Relaxed structures from a DFT study of these cases:
- a 2-atom Au cluster on Ru(0001), with a quarter layer of O in hcp hollows (2×2)
- a single Au adatom on Ru(0001), with a quarter layer of O in hcp hollows (2×2)
- a 3-atom Au cluster on Ru(0001), with a quarter layer of O in hcp hollows (2×2)
- a 4-atom Au cluster on Ru(0001), with a quarter layer of O in hcp hollows (2×2)
- a 5-atom Au cluster on Ru(0001), with a quarter layer of O in hcp hollows (2×2)
- a 6-atom Au cluster on Ru(0001), with a quarter layer of O in hcp hollows (2×2)

They can include metastable forms and reference structures, such as a clean host or a free molecule. Learned potentials proposed many of the starting structures, and made any amorphous part.

A slab (AuO4Ru64), relaxed in r2SCAN+rVV10 with the first 32 atoms held:
69
Lattice="10.788 0 0 -5.394 9.3427 0 0 0 26" pbc="T T F"
Ru -0.004 1.56 2
Ru 2.693 1.56 2
Ru 5.39 1.56 2
Ru 8.087 1.56 2
Ru -1.353 3.896 2
Ru 1.344 3.896 2
Ru 4.041 3.896 2
Ru 6.738 3.896 2
Ru -2.701 6.231 2
Ru -0.004 6.231 2
Ru 2.693 6.231 2
Ru 5.39 6.231 2
Ru -4.05 8.567 2
Ru -1.353 8.567 2
Ru 1.344 8.567 2
Ru 4.041 8.567 2
Ru 1.344 0.781 4.126
Ru 4.041 0.781 4.126
Ru 6.738 0.781 4.126
Ru 9.435 0.781 4.126
Ru -0.004 3.117 4.126
Ru 2.693 3.117 4.126
Ru 5.39 3.117 4.126
Ru 8.087 3.117 4.126
Ru -1.353 5.453 4.126
Ru 1.344 5.453 4.126
Ru 4.041 5.453 4.126
Ru 6.738 5.453 4.126
Ru -2.701 7.788 4.126
Ru -0.004 7.788 4.126
Ru 2.693 7.788 4.126
Ru 5.39 7.788 4.126
Ru -0.007 1.561 6.214
Ru 5.387 1.559 6.226
Ru -2.702 6.233 6.226
Ru 2.688 6.234 6.227
Ru 2.689 1.533 6.271
Ru 8.088 1.534 6.271
Ru -1.329 3.908 6.271
Ru 1.319 3.907 6.271
Ru 4.062 3.91 6.267
Ru 6.716 3.909 6.266
Ru -0.006 6.203 6.268
Ru 5.388 6.206 6.268
Ru -4.029 8.584 6.271
Ru -1.379 8.582 6.268
Ru 1.368 8.582 6.268
Ru 4.018 8.583 6.271
Ru 2.687 3.115 8.275
Ru 8.091 3.115 8.275
Ru -0.005 7.788 8.267
Ru 5.389 7.794 8.275
Ru 1.419 0.738 8.368
Ru 3.954 0.732 8.364
Ru 6.821 0.733 8.364
Ru 9.355 0.737 8.368
Ru -0.006 3.208 8.368
Ru 5.388 3.176 8.372
Ru -1.27 5.405 8.364
Ru 1.256 5.404 8.364
Ru 4.087 5.426 8.371
Ru 6.686 5.425 8.372
Ru -2.702 7.889 8.364
Ru 2.691 7.889 8.364
O 5.387 1.504 9.498
O -0.007 1.561 9.507
O -2.654 6.262 9.498
O 2.641 6.261 9.498
Au 5.387 4.676 10.587

A slab (AuO4Ru64), relaxed in r2SCAN+rVV10 with the first 32 atoms held:
69
Lattice="10.788 0 0 -5.394 9.3427 0 0 0 26" pbc="T T F"
Ru -0.004 1.56 2
Ru 2.693 1.56 2
Ru 5.39 1.56 2
Ru 8.087 1.56 2
Ru -1.353 3.896 2
Ru 1.344 3.896 2
Ru 4.041 3.896 2
Ru 6.738 3.896 2
Ru -2.701 6.231 2
Ru -0.004 6.231 2
Ru 2.693 6.231 2
Ru 5.39 6.231 2
Ru -4.05 8.567 2
Ru -1.353 8.567 2
Ru 1.344 8.567 2
Ru 4.041 8.567 2
Ru 1.344 0.781 4.126
Ru 4.041 0.781 4.126
Ru 6.738 0.781 4.126
Ru 9.435 0.781 4.126
Ru -0.004 3.117 4.126
Ru 2.693 3.117 4.126
Ru 5.39 3.117 4.126
Ru 8.087 3.117 4.126
Ru -1.353 5.453 4.126
Ru 1.344 5.453 4.126
Ru 4.041 5.453 4.126
Ru 6.738 5.453 4.126
Ru -2.701 7.788 4.126
Ru -0.004 7.788 4.126
Ru 2.693 7.788 4.126
Ru 5.39 7.788 4.126
Ru -0.005 1.558 6.221
Ru 5.391 1.558 6.221
Ru -2.701 6.23 6.215
Ru 2.693 6.241 6.225
Ru 2.693 1.532 6.263
Ru 8.087 1.526 6.275
Ru -1.328 3.914 6.269
Ru 1.324 3.911 6.272
Ru 4.062 3.911 6.272
Ru 6.714 3.914 6.269
Ru -0.004 6.202 6.272
Ru 5.389 6.202 6.272
Ru -4.026 8.574 6.264
Ru -1.376 8.574 6.264
Ru 1.359 8.581 6.27
Ru 4.026 8.581 6.27
Ru 2.693 3.116 8.269
Ru 8.087 3.122 8.275
Ru -0.002 7.788 8.272
Ru 5.388 7.788 8.272
Ru 1.443 0.725 8.35
Ru 3.942 0.725 8.35
Ru 6.791 0.74 8.402
Ru 9.383 0.74 8.401
Ru 0.004 3.219 8.367
Ru 5.382 3.219 8.367
Ru -1.272 5.405 8.369
Ru 1.265 5.413 8.37
Ru 4.121 5.413 8.37
Ru 6.658 5.405 8.369
Ru -2.701 7.867 8.361
Ru 2.693 7.873 8.36
O 0.096 1.566 9.49
O 5.29 1.566 9.49
O -2.701 6.222 9.505
O 2.693 6.232 9.503
Au 8.087 1.727 10.553

A slab (AuO4Ru64), relaxed in RPBE with the first 32 atoms held:
69
Lattice="10.788 0 0 -5.394 9.3427 0 0 0 26" pbc="T T F"
Ru -0.004 1.56 2
Ru 2.693 1.56 2
Ru 5.39 1.56 2
Ru 8.087 1.56 2
Ru -1.353 3.896 2
Ru 1.344 3.896 2
Ru 4.041 3.896 2
Ru 6.738 3.896 2
Ru -2.701 6.231 2
Ru -0.004 6.231 2
Ru 2.693 6.231 2
Ru 5.39 6.231 2
Ru -4.05 8.567 2
Ru -1.353 8.567 2
Ru 1.344 8.567 2
Ru 4.041 8.567 2
Ru 1.344 0.781 4.126
Ru 4.041 0.781 4.126
Ru 6.738 0.781 4.126
Ru 9.435 0.781 4.126
Ru -0.004 3.117 4.126
Ru 2.693 3.117 4.126
Ru 5.39 3.117 4.126
Ru 8.087 3.117 4.126
Ru -1.353 5.453 4.126
Ru 1.344 5.453 4.126
Ru 4.041 5.453 4.126
Ru 6.738 5.453 4.126
Ru -2.701 7.788 4.126
Ru -0.004 7.788 4.126
Ru 2.693 7.788 4.126
Ru 5.39 7.788 4.126
Ru 2.691 1.538 6.323
Ru 8.09 1.538 6.323
Ru -0.004 1.56 6.255
Ru 5.39 1.561 6.269
Ru -1.332 3.904 6.323
Ru 1.325 3.904 6.322
Ru 4.061 3.906 6.324
Ru 6.72 3.906 6.324
Ru -2.702 6.23 6.27
Ru -0.004 6.206 6.319
Ru 2.694 6.23 6.27
Ru 5.39 6.209 6.324
Ru -4.031 8.579 6.323
Ru -1.374 8.579 6.319
Ru 1.366 8.579 6.319
Ru 4.024 8.579 6.323
Ru 2.688 3.113 8.368
Ru 8.093 3.113 8.368
Ru -0.004 7.788 8.357
Ru 5.39 7.794 8.368
Ru 1.413 0.741 8.466
Ru 3.964 0.735 8.46
Ru 6.816 0.735 8.46
Ru 9.367 0.741 8.466
Ru -0.004 3.196 8.466
Ru 5.39 3.163 8.482
Ru -1.274 5.408 8.46
Ru 1.266 5.408 8.46
Ru 4.082 5.429 8.481
Ru 6.698 5.429 8.482
Ru -2.7 7.878 8.46
Ru 2.692 7.878 8.46
O 5.39 1.49 9.651
O -0.004 1.56 9.663
O -2.641 6.266 9.651
O 2.633 6.266 9.651
Au 5.39 4.674 10.762

A slab (AuO4Ru64), relaxed in PBEsol with the first 32 atoms held:
69
Lattice="10.788 0 0 -5.394 9.3427 0 0 0 26" pbc="T T F"
Ru -0.004 1.56 2
Ru 2.693 1.56 2
Ru 5.39 1.56 2
Ru 8.087 1.56 2
Ru -1.353 3.896 2
Ru 1.344 3.896 2
Ru 4.041 3.896 2
Ru 6.738 3.896 2
Ru -2.701 6.231 2
Ru -0.004 6.231 2
Ru 2.693 6.231 2
Ru 5.39 6.231 2
Ru -4.05 8.567 2
Ru -1.353 8.567 2
Ru 1.344 8.567 2
Ru 4.041 8.567 2
Ru 1.344 0.781 4.126
Ru 4.041 0.781 4.126
Ru 6.738 0.781 4.126
Ru 9.435 0.781 4.126
Ru -0.004 3.117 4.126
Ru 2.693 3.117 4.126
Ru 5.39 3.117 4.126
Ru 8.087 3.117 4.126
Ru -1.353 5.453 4.126
Ru 1.344 5.453 4.126
Ru 4.041 5.453 4.126
Ru 6.738 5.453 4.126
Ru -2.701 7.788 4.126
Ru -0.004 7.788 4.126
Ru 2.693 7.788 4.126
Ru 5.39 7.788 4.126
Ru -0.005 1.56 6.21
Ru 5.39 1.558 6.222
Ru -2.7 6.232 6.222
Ru 2.691 6.232 6.222
Ru 2.691 1.535 6.262
Ru 8.089 1.535 6.262
Ru -1.33 3.906 6.262
Ru 1.322 3.906 6.262
Ru 4.062 3.907 6.259
Ru 6.719 3.907 6.259
Ru -0.004 6.204 6.259
Ru 5.39 6.208 6.259
Ru -4.029 8.581 6.262
Ru -1.375 8.58 6.259
Ru 1.368 8.58 6.259
Ru 4.022 8.581 6.262
Ru 3.96 0.733 8.348
Ru 6.819 0.734 8.348
Ru 2.688 3.114 8.266
Ru 8.092 3.114 8.266
Ru -1.271 5.406 8.348
Ru 1.262 5.406 8.349
Ru -0.004 7.788 8.257
Ru 5.39 7.794 8.266
Ru -2.7 7.883 8.349
Ru 2.692 7.883 8.348
Ru 1.417 0.74 8.352
Ru 9.362 0.739 8.353
Ru -0.004 3.201 8.353
Ru 5.39 3.169 8.359
Ru 4.085 5.427 8.359
Ru 6.693 5.427 8.36
O 5.389 1.5 9.48
O -0.005 1.56 9.49
O -2.649 6.262 9.48
O 2.64 6.261 9.48
Au 5.389 4.674 10.555

A slab (Au2O4Ru64), relaxed in r2SCAN+rVV10 with the first 32 atoms held:
70
Lattice="10.788 0 0 -5.394 9.3427 0 0 0 26" pbc="T T F"
Ru -0.004 1.56 2
Ru 2.693 1.56 2
Ru 5.39 1.56 2
Ru 8.087 1.56 2
Ru -1.353 3.896 2
Ru 1.344 3.896 2
Ru 4.041 3.896 2
Ru 6.738 3.896 2
Ru -2.701 6.231 2
Ru -0.004 6.231 2
Ru 2.693 6.231 2
Ru 5.39 6.231 2
Ru -4.05 8.567 2
Ru -1.353 8.567 2
Ru 1.344 8.567 2
Ru 4.041 8.567 2
Ru 1.344 0.781 4.126
Ru 4.041 0.781 4.126
Ru 6.738 0.781 4.126
Ru 9.435 0.781 4.126
Ru -0.004 3.117 4.126
Ru 2.693 3.117 4.126
Ru 5.39 3.117 4.126
Ru 8.087 3.117 4.126
Ru -1.353 5.453 4.126
Ru 1.344 5.453 4.126
Ru 4.041 5.453 4.126
Ru 6.738 5.453 4.126
Ru -2.701 7.788 4.126
Ru -0.004 7.788 4.126
Ru 2.693 7.788 4.126
Ru 5.39 7.788 4.126
Ru 0.002 1.562 6.232
Ru 5.391 1.561 6.214
Ru -2.703 6.229 6.224
Ru 2.694 6.231 6.215
Ru 2.695 1.536 6.272
Ru 8.089 1.529 6.272
Ru -1.335 3.904 6.272
Ru 1.324 3.909 6.271
Ru 4.06 3.906 6.258
Ru 6.715 3.904 6.255
Ru 0.003 6.196 6.276
Ru 5.386 6.207 6.257
Ru -4.034 8.577 6.273
Ru -1.38 8.591 6.274
Ru 1.364 8.578 6.274
Ru 4.016 8.583 6.271
Ru 2.689 3.115 8.27
Ru 8.083 3.115 8.268
Ru 5.391 3.218 8.345
Ru 4.128 5.403 8.345
Ru 6.63 5.389 8.334
Ru -0.009 7.785 8.301
Ru 5.386 7.787 8.268
Ru 1.412 0.745 8.367
Ru 6.826 0.734 8.366
Ru 9.356 0.735 8.371
Ru 3.973 0.77 8.388
Ru -0.002 3.195 8.366
Ru -1.29 5.394 8.385
Ru 1.301 5.398 8.39
Ru -2.72 7.873 8.385
Ru 2.697 7.889 8.367
O -0.013 1.556 9.511
O 5.437 1.625 9.497
O -2.806 6.171 9.468
O 2.771 6.242 9.498
Au 0.004 6.242 10.604
Au -1.363 8.583 10.607

A slab (Au2O4Ru64, net moment 2.5 μB), relaxed in r2SCAN+rVV10 with the first 32 atoms held:
70
Lattice="10.788 0 0 -5.394 9.3427 0 0 0 26" pbc="T T F"
Ru -0.004 1.56 2
Ru 2.693 1.56 2
Ru 5.39 1.56 2
Ru 8.087 1.56 2
Ru -1.353 3.896 2
Ru 1.344 3.896 2
Ru 4.041 3.896 2
Ru 6.738 3.896 2
Ru -2.701 6.231 2
Ru -0.004 6.231 2
Ru 2.693 6.231 2
Ru 5.39 6.231 2
Ru -4.05 8.567 2
Ru -1.353 8.567 2
Ru 1.344 8.567 2
Ru 4.041 8.567 2
Ru 1.344 0.781 4.126
Ru 4.041 0.781 4.126
Ru 6.738 0.781 4.126
Ru 9.435 0.781 4.126
Ru -0.004 3.117 4.126
Ru 2.693 3.117 4.126
Ru 5.39 3.117 4.126
Ru 8.087 3.117 4.126
Ru -1.353 5.453 4.126
Ru 1.344 5.453 4.126
Ru 4.041 5.453 4.126
Ru 6.738 5.453 4.126
Ru -2.701 7.788 4.126
Ru -0.004 7.788 4.126
Ru 2.693 7.788 4.126
Ru 5.39 7.788 4.126
Ru -0.004 1.56 6.215
Ru 5.39 1.552 6.214
Ru -2.695 6.234 6.214
Ru 2.687 6.234 6.214
Ru 2.693 1.535 6.276
Ru 8.087 1.535 6.276
Ru -1.331 3.907 6.276
Ru 1.321 3.909 6.275
Ru 4.062 3.907 6.277
Ru 6.716 3.909 6.275
Ru -0.004 6.203 6.272
Ru 5.39 6.207 6.277
Ru -4.029 8.579 6.276
Ru -1.379 8.582 6.27
Ru 1.369 8.58 6.272
Ru 4.018 8.581 6.275
Ru 2.689 3.115 8.281
Ru 8.089 3.116 8.281
Ru -0.005 7.789 8.27
Ru 5.389 7.792 8.281
Ru 1.425 0.734 8.368
Ru 3.961 0.734 8.364
Ru 6.821 0.733 8.365
Ru 9.356 0.736 8.368
Ru -0.005 3.208 8.368
Ru 5.389 3.195 8.374
Ru -1.27 5.405 8.365
Ru 1.263 5.407 8.364
Ru 4.111 5.412 8.375
Ru 6.67 5.414 8.374
Ru -2.701 7.881 8.364
Ru 2.692 7.881 8.364
O 5.391 1.52 9.492
O -0.003 1.559 9.497
O -2.667 6.25 9.492
O 2.661 6.25 9.492
Au 5.392 4.671 10.613
Au 5.395 4.648 13.105

A slab (Au2O4Ru64, net moment 2.4 μB), relaxed in r2SCAN+rVV10 with the first 32 atoms held:
70
Lattice="10.788 0 0 -5.394 9.3427 0 0 0 26" pbc="T T F"
Ru -0.004 1.56 2
Ru 2.693 1.56 2
Ru 5.39 1.56 2
Ru 8.087 1.56 2
Ru -1.353 3.896 2
Ru 1.344 3.896 2
Ru 4.041 3.896 2
Ru 6.738 3.896 2
Ru -2.701 6.231 2
Ru -0.004 6.231 2
Ru 2.693 6.231 2
Ru 5.39 6.231 2
Ru -4.05 8.567 2
Ru -1.353 8.567 2
Ru 1.344 8.567 2
Ru 4.041 8.567 2
Ru 1.344 0.781 4.126
Ru 4.041 0.781 4.126
Ru 6.738 0.781 4.126
Ru 9.435 0.781 4.126
Ru -0.004 3.117 4.126
Ru 2.693 3.117 4.126
Ru 5.39 3.117 4.126
Ru 8.087 3.117 4.126
Ru -1.353 5.453 4.126
Ru 1.344 5.453 4.126
Ru 4.041 5.453 4.126
Ru 6.738 5.453 4.126
Ru -2.701 7.788 4.126
Ru -0.004 7.788 4.126
Ru 2.693 7.788 4.126
Ru 5.39 7.788 4.126
Ru -0.004 1.553 6.213
Ru 5.389 1.56 6.213
Ru -2.707 6.234 6.212
Ru 2.698 6.234 6.213
Ru 2.693 1.533 6.275
Ru 8.086 1.532 6.275
Ru -1.33 3.91 6.275
Ru 1.323 3.908 6.276
Ru 4.065 3.909 6.275
Ru 6.716 3.908 6.276
Ru -0.005 6.204 6.276
Ru 5.389 6.201 6.271
Ru -4.024 8.582 6.271
Ru -1.375 8.58 6.276
Ru 1.367 8.581 6.275
Ru 4.016 8.582 6.271
Ru 2.697 3.115 8.281
Ru 8.084 3.115 8.28
Ru -0.004 7.792 8.281
Ru 5.39 7.788 8.27
Ru 1.426 0.733 8.366
Ru 3.961 0.734 8.37
Ru 6.818 0.735 8.37
Ru 9.353 0.733 8.365
Ru -0.005 3.196 8.375
Ru 5.39 3.21 8.37
Ru -1.284 5.413 8.376
Ru 1.276 5.413 8.375
Ru 4.123 5.406 8.366
Ru 6.657 5.405 8.366
Ru -2.701 7.882 8.366
Ru 2.694 7.883 8.366
O -0.005 1.521 9.493
O 5.389 1.56 9.498
O -2.734 6.25 9.494
O 2.726 6.251 9.493
Au 0 4.671 10.614
Au 0.085 4.625 13.104

A slab (Au2O4Ru64), relaxed in RPBE with the first 32 atoms held:
70
Lattice="10.788 0 0 -5.394 9.3427 0 0 0 26" pbc="T T F"
Ru -0.004 1.56 2
Ru 2.693 1.56 2
Ru 5.39 1.56 2
Ru 8.087 1.56 2
Ru -1.353 3.896 2
Ru 1.344 3.896 2
Ru 4.041 3.896 2
Ru 6.738 3.896 2
Ru -2.701 6.231 2
Ru -0.004 6.231 2
Ru 2.693 6.231 2
Ru 5.39 6.231 2
Ru -4.05 8.567 2
Ru -1.353 8.567 2
Ru 1.344 8.567 2
Ru 4.041 8.567 2
Ru 1.344 0.781 4.126
Ru 4.041 0.781 4.126
Ru 6.738 0.781 4.126
Ru 9.435 0.781 4.126
Ru -0.004 3.117 4.126
Ru 2.693 3.117 4.126
Ru 5.39 3.117 4.126
Ru 8.087 3.117 4.126
Ru -1.353 5.453 4.126
Ru 1.344 5.453 4.126
Ru 4.041 5.453 4.126
Ru 6.738 5.453 4.126
Ru -2.701 7.788 4.126
Ru -0.004 7.788 4.126
Ru 2.693 7.788 4.126
Ru 5.39 7.788 4.126
Ru 2.696 1.538 6.326
Ru 8.088 1.533 6.323
Ru 0.001 1.563 6.271
Ru 5.389 1.559 6.255
Ru -1.338 3.905 6.327
Ru 1.327 3.909 6.326
Ru 4.055 3.903 6.305
Ru 6.72 3.901 6.303
Ru -2.701 6.231 6.266
Ru 0.001 6.204 6.337
Ru 2.692 6.231 6.256
Ru 5.385 6.212 6.303
Ru -4.034 8.575 6.326
Ru -1.374 8.585 6.336
Ru 1.357 8.574 6.331
Ru 4.019 8.581 6.323
Ru 2.691 3.116 8.361
Ru 8.083 3.113 8.357
Ru 5.39 3.208 8.434
Ru 4.12 5.407 8.434
Ru 6.636 5.393 8.419
Ru -0.011 7.785 8.414
Ru 5.385 7.787 8.357
Ru 1.403 0.749 8.464
Ru 6.819 0.74 8.46
Ru 9.367 0.742 8.467
Ru 3.981 0.773 8.498
Ru -0.003 3.184 8.464
Ru -1.298 5.396 8.491
Ru 1.306 5.404 8.499
Ru -2.723 7.863 8.49
Ru 2.697 7.879 8.461
O 5.447 1.639 9.647
O -2.827 6.158 9.618
O 2.792 6.24 9.647
O -0.011 1.556 9.664
Au 0 6.203 10.801
Au -1.395 8.595 10.802

A slab (Au2O4Ru64), relaxed in PBEsol with the first 32 atoms held:
70
Lattice="10.788 0 0 -5.394 9.3427 0 0 0 26" pbc="T T F"
Ru -0.004 1.56 2
Ru 2.693 1.56 2
Ru 5.39 1.56 2
Ru 8.087 1.56 2
Ru -1.353 3.896 2
Ru 1.344 3.896 2
Ru 4.041 3.896 2
Ru 6.738 3.896 2
Ru -2.701 6.231 2
Ru -0.004 6.231 2
Ru 2.693 6.231 2
Ru 5.39 6.231 2
Ru -4.05 8.567 2
Ru -1.353 8.567 2
Ru 1.344 8.567 2
Ru 4.041 8.567 2
Ru 1.344 0.781 4.126
Ru 4.041 0.781 4.126
Ru 6.738 0.781 4.126
Ru 9.435 0.781 4.126
Ru -0.004 3.117 4.126
Ru 2.693 3.117 4.126
Ru 5.39 3.117 4.126
Ru 8.087 3.117 4.126
Ru -1.353 5.453 4.126
Ru 1.344 5.453 4.126
Ru 4.041 5.453 4.126
Ru 6.738 5.453 4.126
Ru -2.701 7.788 4.126
Ru -0.004 7.788 4.126
Ru 2.693 7.788 4.126
Ru 5.39 7.788 4.126
Ru 0.001 1.563 6.226
Ru 5.39 1.56 6.21
Ru 4.057 3.905 6.248
Ru 6.717 3.903 6.247
Ru -2.703 6.23 6.22
Ru 2.693 6.231 6.211
Ru 5.385 6.209 6.247
Ru 2.694 1.538 6.263
Ru 8.088 1.531 6.263
Ru -1.337 3.903 6.264
Ru 1.326 3.908 6.263
Ru 0.002 6.198 6.267
Ru -4.035 8.576 6.264
Ru -1.378 8.589 6.266
Ru 1.363 8.577 6.265
Ru 4.017 8.582 6.263
Ru 2.69 3.115 8.259
Ru 8.083 3.114 8.257
Ru 5.39 3.212 8.33
Ru 4.123 5.405 8.33
Ru 6.633 5.392 8.319
Ru -0.007 7.787 8.291
Ru 5.385 7.786 8.258
Ru 1.408 0.746 8.353
Ru 6.822 0.738 8.35
Ru 9.363 0.739 8.354
Ru 3.977 0.774 8.373
Ru -0.003 3.19 8.353
Ru -1.295 5.395 8.369
Ru 1.305 5.4 8.375
Ru -2.722 7.867 8.368
Ru 2.697 7.883 8.351
O -0.01 1.556 9.492
O 5.437 1.621 9.479
O -2.803 6.171 9.45
O 2.771 6.24 9.48
Au 0.001 6.244 10.567
Au -1.354 8.574 10.57

A slab (Au2O4Ru64), relaxed in RPBE with the first 32 atoms held:
70
Lattice="10.788 0 0 -5.394 9.3427 0 0 0 26" pbc="T T F"
Ru -0.004 1.56 2
Ru 2.693 1.56 2
Ru 5.39 1.56 2
Ru 8.087 1.56 2
Ru -1.353 3.896 2
Ru 1.344 3.896 2
Ru 4.041 3.896 2
Ru 6.738 3.896 2
Ru -2.701 6.231 2
Ru -0.004 6.231 2
Ru 2.693 6.231 2
Ru 5.39 6.231 2
Ru -4.05 8.567 2
Ru -1.353 8.567 2
Ru 1.344 8.567 2
Ru 4.041 8.567 2
Ru 1.344 0.781 4.126
Ru 4.041 0.781 4.126
Ru 6.738 0.781 4.126
Ru 9.435 0.781 4.126
Ru -0.004 3.117 4.126
Ru 2.693 3.117 4.126
Ru 5.39 3.117 4.126
Ru 8.087 3.117 4.126
Ru -1.353 5.453 4.126
Ru 1.344 5.453 4.126
Ru 4.041 5.453 4.126
Ru 6.738 5.453 4.126
Ru -2.701 7.788 4.126
Ru -0.004 7.788 4.126
Ru 2.693 7.788 4.126
Ru 5.39 7.788 4.126
Ru 2.692 1.539 6.328
Ru 8.088 1.539 6.328
Ru -0.004 1.56 6.255
Ru 5.39 1.556 6.256
Ru -1.334 3.905 6.328
Ru 1.326 3.906 6.327
Ru 4.061 3.907 6.335
Ru 6.719 3.907 6.335
Ru -2.698 6.233 6.256
Ru -0.004 6.206 6.322
Ru 2.689 6.233 6.256
Ru 5.39 6.209 6.335
Ru -4.032 8.578 6.328
Ru -1.375 8.579 6.321
Ru 1.366 8.579 6.322
Ru 4.023 8.578 6.327
Ru 2.688 3.115 8.374
Ru 8.091 3.115 8.374
Ru -0.004 7.788 8.36
Ru 5.39 7.793 8.374
Ru 1.416 0.74 8.467
Ru 3.967 0.737 8.46
Ru 6.813 0.737 8.46
Ru 9.364 0.74 8.467
Ru -0.004 3.199 8.467
Ru 5.39 3.185 8.487
Ru -1.277 5.41 8.461
Ru 1.269 5.411 8.461
Ru 4.101 5.418 8.487
Ru 6.679 5.419 8.487
Ru -2.7 7.874 8.46
Ru 2.691 7.874 8.46
O 5.39 1.507 9.644
O -2.656 6.257 9.644
O 2.648 6.257 9.645
O -0.004 1.56 9.653
Au 5.39 4.672 10.797
Au 5.393 4.66 13.352

A slab (Au2O4Ru64), relaxed in PBEsol with the first 32 atoms held:
70
Lattice="10.788 0 0 -5.394 9.3427 0 0 0 26" pbc="T T F"
Ru -0.004 1.56 2
Ru 2.693 1.56 2
Ru 5.39 1.56 2
Ru 8.087 1.56 2
Ru -1.353 3.896 2
Ru 1.344 3.896 2
Ru 4.041 3.896 2
Ru 6.738 3.896 2
Ru -2.701 6.231 2
Ru -0.004 6.231 2
Ru 2.693 6.231 2
Ru 5.39 6.231 2
Ru -4.05 8.567 2
Ru -1.353 8.567 2
Ru 1.344 8.567 2
Ru 4.041 8.567 2
Ru 1.344 0.781 4.126
Ru 4.041 0.781 4.126
Ru 6.738 0.781 4.126
Ru 9.435 0.781 4.126
Ru -0.004 3.117 4.126
Ru 2.693 3.117 4.126
Ru 5.39 3.117 4.126
Ru 8.087 3.117 4.126
Ru -1.353 5.453 4.126
Ru 1.344 5.453 4.126
Ru 4.041 5.453 4.126
Ru 6.738 5.453 4.126
Ru -2.701 7.788 4.126
Ru -0.004 7.788 4.126
Ru 2.693 7.788 4.126
Ru 5.39 7.788 4.126
Ru -0.004 1.56 6.21
Ru 5.39 1.553 6.21
Ru -2.696 6.234 6.21
Ru 2.688 6.234 6.21
Ru 2.693 1.537 6.266
Ru 8.087 1.537 6.266
Ru -1.332 3.906 6.266
Ru 1.323 3.907 6.265
Ru 4.061 3.907 6.268
Ru 6.718 3.908 6.267
Ru -0.004 6.204 6.262
Ru 5.39 6.208 6.268
Ru -4.03 8.578 6.266
Ru -1.376 8.581 6.261
Ru 1.368 8.58 6.262
Ru 4.021 8.579 6.265
Ru 3.964 0.736 8.349
Ru 6.816 0.736 8.349
Ru 2.689 3.115 8.271
Ru 8.09 3.115 8.271
Ru -1.274 5.408 8.349
Ru 1.267 5.409 8.349
Ru -0.004 7.788 8.259
Ru 5.389 7.793 8.271
Ru -2.701 7.877 8.349
Ru 2.692 7.877 8.349
Ru 1.42 0.737 8.353
Ru 9.36 0.738 8.353
Ru -0.005 3.204 8.353
Ru 5.389 3.191 8.364
Ru 4.106 5.415 8.364
Ru 6.674 5.416 8.364
O 5.39 1.518 9.474
O -0.004 1.56 9.479
O -2.665 6.252 9.474
O 2.657 6.252 9.475
Au 5.391 4.672 10.591
Au 5.394 4.656 13.078

A slab (Au3O4Ru64), relaxed in r2SCAN+rVV10 with the first 32 atoms held:
71
Lattice="10.788 0 0 -5.394 9.3427 0 0 0 26" pbc="T T F"
Ru -0.004 1.56 2
Ru 2.693 1.56 2
Ru 5.39 1.56 2
Ru 8.087 1.56 2
Ru -1.353 3.896 2
Ru 1.344 3.896 2
Ru 4.041 3.896 2
Ru 6.738 3.896 2
Ru -2.701 6.231 2
Ru -0.004 6.231 2
Ru 2.693 6.231 2
Ru 5.39 6.231 2
Ru -4.05 8.567 2
Ru -1.353 8.567 2
Ru 1.344 8.567 2
Ru 4.041 8.567 2
Ru 1.344 0.781 4.126
Ru 4.041 0.781 4.126
Ru 6.738 0.781 4.126
Ru 9.435 0.781 4.126
Ru -0.004 3.117 4.126
Ru 2.693 3.117 4.126
Ru 5.39 3.117 4.126
Ru 8.087 3.117 4.126
Ru -1.353 5.453 4.126
Ru 1.344 5.453 4.126
Ru 4.041 5.453 4.126
Ru 6.738 5.453 4.126
Ru -2.701 7.788 4.126
Ru -0.004 7.788 4.126
Ru 2.693 7.788 4.126
Ru 5.39 7.788 4.126
Ru -0.009 1.562 6.222
Ru 5.388 1.561 6.229
Ru -2.697 6.229 6.234
Ru 2.688 6.234 6.222
Ru 2.699 1.536 6.274
Ru 8.088 1.532 6.271
Ru -1.325 3.903 6.261
Ru 1.325 3.907 6.265
Ru 4.066 3.902 6.274
Ru 6.715 3.902 6.272
Ru 0.003 6.204 6.262
Ru 5.386 6.206 6.257
Ru -4.029 8.582 6.257
Ru -1.37 8.583 6.272
Ru 1.369 8.579 6.271
Ru 4.017 8.581 6.269
Ru 2.696 3.115 8.282
Ru 8.094 3.113 8.271
Ru -1.245 5.39 8.339
Ru 0.003 7.784 8.271
Ru 5.396 7.785 8.284
Ru 3.975 0.745 8.401
Ru 6.818 0.735 8.364
Ru 9.347 0.733 8.365
Ru 1.39 0.765 8.355
Ru 0 3.212 8.355
Ru 5.389 3.193 8.401
Ru 1.264 5.401 8.355
Ru 4.078 5.421 8.355
Ru 6.687 5.409 8.355
Ru -2.689 7.855 8.355
Ru 2.691 7.889 8.365
O 5.431 1.536 9.52
O -0.057 1.6 9.497
O -2.614 6.181 9.464
O 2.631 6.256 9.497
Au 5.372 4.886 10.607
Au -2.893 9.255 10.607
Au 5.794 7.555 10.855
